Relaxed structures: AlAs/Si0.03125Ge0.875Sn0.09375 on Ge(110)

Each layer is strained to the substrate's lattice, and an alloy is one quasirandom cell.

Bulk Si0.03125Ge0.875Sn0.09375, strained in its (110) plane (28 Ge, 1 Si and 3 Sn atoms), relaxed in r2SCAN+rVV10:
32
Lattice="7.9903 0 0 0 11.3 0 0 0 8.1616" pbc="T T T"
Ge 3.978 0.033 1.038
Ge 2.061 4.108 1.05
Ge 5.929 4.129 1.038
Sn 0.014 5.652 1.029
Ge 1.954 9.925 1.036
Si 0.011 0.047 1.053
Ge 3.982 5.548 1.132
Ge 6.03 10.001 1.131
Ge 0.019 1.398 3.032
Ge 3.978 1.409 3.076
Ge 1.99 2.783 3.07
Ge 6.002 2.777 3.07
Ge 3.992 7.054 3.061
Ge 7.989 7.137 3.145
Ge 2.007 8.511 3.073
Ge 5.978 8.516 3.079
Ge 3.986 5.557 4.998
Ge 5.986 10.002 5
Ge 3.976 0.037 5.083
Ge 0.013 0.052 5.07
Ge 1.982 4.18 5.067
Ge 6.016 4.199 5.082
Ge 0.019 5.642 5.076
Ge 1.997 9.925 5.085
Ge 0.09 7.063 7.04
Ge 3.995 1.383 7.126
Ge 2.008 2.8 7.131
Ge 5.981 2.803 7.131
Ge 1.939 8.586 7.127
Sn 6.059 8.596 7.136
Ge 7.989 1.382 7.17
Sn 3.917 6.966 7.151

A superlattice of the two layers (32 Al, 32 As, 56 Ge, 2 Si and 6 Sn atoms), relaxed in r2SCAN:
128
Lattice="7.9903 0 0 0 11.3 0 0 0 32.3787" pbc="T T T"
Al 0.011 0.02 1.009
As 1.973 4.094 1.049
As 6.022 4.139 1.016
Al 0.026 5.577 1.016
As 1.981 9.858 1.007
Al 3.977 11.298 0.999
Al 3.978 5.479 1.13
As 5.999 9.942 1.155
Al 6.003 2.719 3.026
As -0.001 6.975 3.028
Al 1.995 8.388 2.998
Al 5.995 8.39 3.05
As 0.005 1.319 3.082
As 3.991 1.33 3.056
Al 1.989 2.713 3.064
As 3.996 6.975 3.067
As 1.999 4.168 5.036
As 5.992 4.158 5.019
Al 7.989 5.575 5.035
As 2.002 9.792 5.016
Al 3.997 11.209 5.044
Al 3.997 5.577 5.07
As 5.99 9.791 5.057
Al 0 11.197 5.062
As 3.995 1.328 7.039
Al 1.998 2.743 7.034
Al 5.994 2.742 7.026
As 0.001 6.982 7.036
Al 1.999 8.393 7.031
As 0.002 1.325 7.054
As 3.996 6.98 7.072
Al 5.992 8.391 7.056
As 1.997 4.151 9.037
As 5.995 4.151 9.032
Al 0.001 5.564 9.027
As 1.999 9.806 9.035
As 5.993 9.809 9.047
Al 3.995 11.224 9.047
Al 3.995 5.562 9.063
Al 0.002 11.222 9.065
As 3.995 1.345 11.045
Al 1.996 2.749 11.042
Al 5.996 2.75 11.042
As 0.001 6.972 11.024
Al 1.998 8.387 11.033
Al 5.994 8.386 11.034
As 0.001 1.334 11.075
As 3.996 6.971 11.069
Al 0.001 5.559 13.022
As 2.004 9.811 13.022
As 5.988 9.816 13.011
Al 3.995 11.211 13.028
As 1.995 4.142 13.052
As 5.997 4.141 13.057
Al 3.996 5.554 13.072
Al 0.002 11.212 13.076
As 0 7.092 14.921
As 3.995 1.307 15.041
As 3.997 7.018 15.05
Al 5.983 8.468 15.047
As 0.002 1.327 15.109
Al 2.02 2.749 15.074
Al 5.972 2.747 15.082
Al 2.01 8.467 15.069
Ge 2.094 4.207 17.04
Ge 6.03 9.921 17.039
Si -0.001 0.014 17.122
Ge 4 0.003 17.147
Ge 5.897 4.19 17.063
Ge 3.999 5.693 17.124
Sn 7.987 5.687 17.119
Ge 1.964 9.923 17.073
Ge 0.009 1.485 19.029
Ge 3.987 1.502 19.106
Ge 1.994 2.89 19.076
Ge 5.997 2.887 19.119
Ge 3.994 7.167 19.083
Ge 5.984 8.615 19.109
Ge 0 7.233 19.197
Ge 2.006 8.611 19.151
Ge 3.982 5.628 20.994
Ge 5.99 10.105 21.029
Ge 3.974 0.136 21.123
Ge 0.015 0.163 21.093
Ge 1.978 4.246 21.105
Ge 6.017 4.282 21.139
Ge 0.023 5.723 21.119
Ge 1.992 10.025 21.15
Sn 3.915 7.048 23.15
Ge 0.091 7.15 23.086
Ge 3.996 1.478 23.17
Ge 7.987 1.48 23.198
Ge 2.008 2.894 23.182
Ge 5.98 2.899 23.188
Ge 1.94 8.676 23.181
Sn 6.056 8.686 23.165
Si 0.01 0.139 25.23
Ge 3.978 0.121 25.237
Ge 1.951 10.017 25.245
Ge 2.06 4.204 25.262
Ge 5.925 4.224 25.253
Ge 3.98 5.649 25.311
Sn 0.01 5.749 25.25
Ge 6.031 10.089 25.331
Ge 0.015 1.485 27.204
Ge 3.991 7.159 27.238
Ge 3.978 1.484 27.28
Ge 1.991 2.869 27.281
Ge 5.998 2.864 27.279
Ge 2.005 8.611 27.284
Ge 5.978 8.619 27.293
Ge 7.986 7.238 27.371
Ge 0.01 0.153 29.24
Ge 3.987 5.675 29.174
Ge 5.992 10.089 29.239
Ge 3.974 0.134 29.307
Ge 1.981 4.3 29.26
Ge 6.013 4.316 29.271
Ge 0.015 5.758 29.316
Ge 1.985 10.017 29.302
Ge 7.987 1.437 31.34
Ge 1.996 2.854 31.274
Ge 5.992 2.859 31.268
Ge 1.925 8.571 31.282
Sn 6.068 8.573 31.321
Ge 3.995 1.448 31.368
Ge 0.095 7.009 31.407
Sn 3.906 6.966 31.396
